Relaxed structures: P63/mmc Ti2AlC(0001) on Pmc21 AlGaN2(010) [wurtzite (10-10)]

2 cells of Ti2AlC(0001) on 1 of AlGaN2(010), with [11-20] along [100]; the film is strained by +2.9% and −3.8% in the plane and +0.4% along its normal. The learned potential PET-MAD placed the film on the substrate, for up to three pairs of terminations. DFT then relaxed up to 6 Å on each side of the interface, with the rest of the substrate held and the rest of the film rigid, and the same atoms of each slab alone.

The interface (12 Al, 4 C, 8 Ga, 16 N and 8 Ti atoms), relaxed in r2SCAN+rVV10:
48
Lattice="3.1415 0 0 0 5.0877 0 0 0 48" pbc="T T F"
N 0 1.965 7.372
Ga 3.141 0.17 7.586
Al 1.572 2.531 8.135
N 1.571 4.422 8.241
N 1.57 1.895 9.976
Al 1.571 0.012 10.06
Ga 3.141 2.53 10.904
N 3.141 4.499 10.886
Ga 0 0.002 12.744
N 0 1.963 12.773
Al 1.571 2.544 13.645
N 1.571 4.433 13.682
Al 1.571 0 15.447
N 1.571 1.889 15.41
Ga 0 2.546 16.348
N 0 4.507 16.319
Ga 0 0.002 18.179
N 0 1.963 18.208
Al 1.571 2.544 19.08
N 1.571 4.433 19.117
N 1.571 1.889 20.845
Al 1.571 0 20.882
Ga 0 2.546 21.783
N 0 4.507 21.754
Ga 0 0.005 23.615
N 0 1.963 23.632
Al 1.57 2.551 24.498
N 1.571 4.437 24.552
N 1.57 1.879 26.248
Al 1.57 5.083 26.33
Ga 3.141 2.51 27.222
N 3.141 4.543 27.223
Ti 3.14 4.241 29.227
Ti 1.57 1.702 29.343
C 3.14 0.847 30.449
C 1.57 3.39 30.409
Ti 1.57 0.008 31.587
Ti 3.14 2.566 31.594
Al 1.569 1.778 33.854
Al 3.139 4.322 33.854
Ti 1.573 0.061 36.109
Ti 0.002 2.605 36.109
C 0.003 0.901 37.26
C 1.574 3.445 37.26
Ti 1.573 1.736 38.421
Ti 0.002 4.28 38.421
Al 1.577 0.005 40.66
Al 0.006 2.549 40.66

The strained slab of P63/mmc Ti2AlC(0001) alone (4 Al, 4 C and 8 Ti atoms), relaxed in r2SCAN+rVV10:
16
Lattice="3.1415 0 0 0 5.0877 0 0 0 25.6" pbc="T T F"
Ti 1.567 1.682 7.117
Ti 3.138 4.224 7.117
C 3.138 0.848 8.239
C 1.567 3.392 8.24
Ti 1.567 0.012 9.419
Ti 3.138 2.556 9.419
Al 1.566 1.779 11.684
Al 3.137 4.322 11.684
Ti 1.57 0.062 13.939
Ti 3.141 2.606 13.939
C 0.001 0.901 15.091
C 1.571 3.445 15.091
Ti 1.571 1.737 16.251
Ti 0 4.281 16.251
Al 1.575 0.005 18.491
Al 0.004 2.549 18.491

The interface (12 Al, 4 C, 8 Ga, 16 N and 8 Ti atoms), relaxed in r2SCAN+rVV10:
48
Lattice="3.1415 0 0 0 5.0877 0 0 0 48" pbc="T T F"
N 0 1.965 7.358
Ga 3.141 0.17 7.572
Al 1.572 2.531 8.121
N 1.571 4.422 8.227
Al 1.571 0.012 10.046
N 1.57 1.895 9.962
Ga 3.141 2.53 10.89
N 3.141 4.499 10.872
Ga 0 0.002 12.73
N 0 1.963 12.759
Al 1.571 2.544 13.631
N 1.571 4.433 13.668
Al 1.571 0 15.433
N 1.571 1.889 15.396
Ga 0 2.546 16.334
N 0 4.507 16.305
Ga 0 0.002 18.165
N 0 1.963 18.194
Al 1.571 2.544 19.066
N 1.571 4.433 19.103
N 1.571 1.889 20.831
Al 1.571 0 20.868
N 0 4.507 21.74
Ga 0 2.546 21.769
Ga 3.141 0.005 23.603
N 3.14 1.964 23.619
Al 1.57 2.552 24.478
N 1.57 4.438 24.549
N 1.569 1.879 26.232
Al 1.569 5.077 26.333
Ga 3.139 2.52 27.21
N 3.139 4.497 27.217
Al 3.138 4.775 29.117
Al 1.566 1.993 29.41
Ti 1.566 0.278 31.43
Ti 3.137 2.868 31.518
C 3.137 1.142 32.628
C 1.566 3.691 32.666
Ti 1.566 1.967 33.786
Ti 3.136 4.533 33.796
Al 1.566 0.225 36.069
Al 3.136 2.768 36.069
Ti 1.565 1.946 38.334
Ti 3.136 4.49 38.334
C 3.135 1.112 39.485
C 1.564 3.656 39.485
Ti 1.563 0.274 40.644
Ti 3.134 2.817 40.644

The strained slab of P63/mmc Ti2AlC(0001) alone (4 Al, 4 C and 8 Ti atoms), relaxed in r2SCAN+rVV10:
16
Lattice="3.1415 0 0 0 5.0877 0 0 0 25.6" pbc="T T F"
Al 1.56 2.08 7.107
Al 3.131 4.625 7.107
Ti 1.56 0.342 9.33
Ti 3.13 2.885 9.33
C 3.13 1.184 10.5
C 1.559 3.728 10.5
Ti 1.559 2.021 11.643
Ti 3.13 4.565 11.643
Al 1.558 0.281 13.916
Al 3.128 2.825 13.916
Ti 1.557 2.003 16.18
Ti 3.128 4.547 16.18
C 3.127 1.169 17.332
C 1.556 3.713 17.332
Ti 1.555 0.33 18.491
Ti 3.126 2.874 18.491
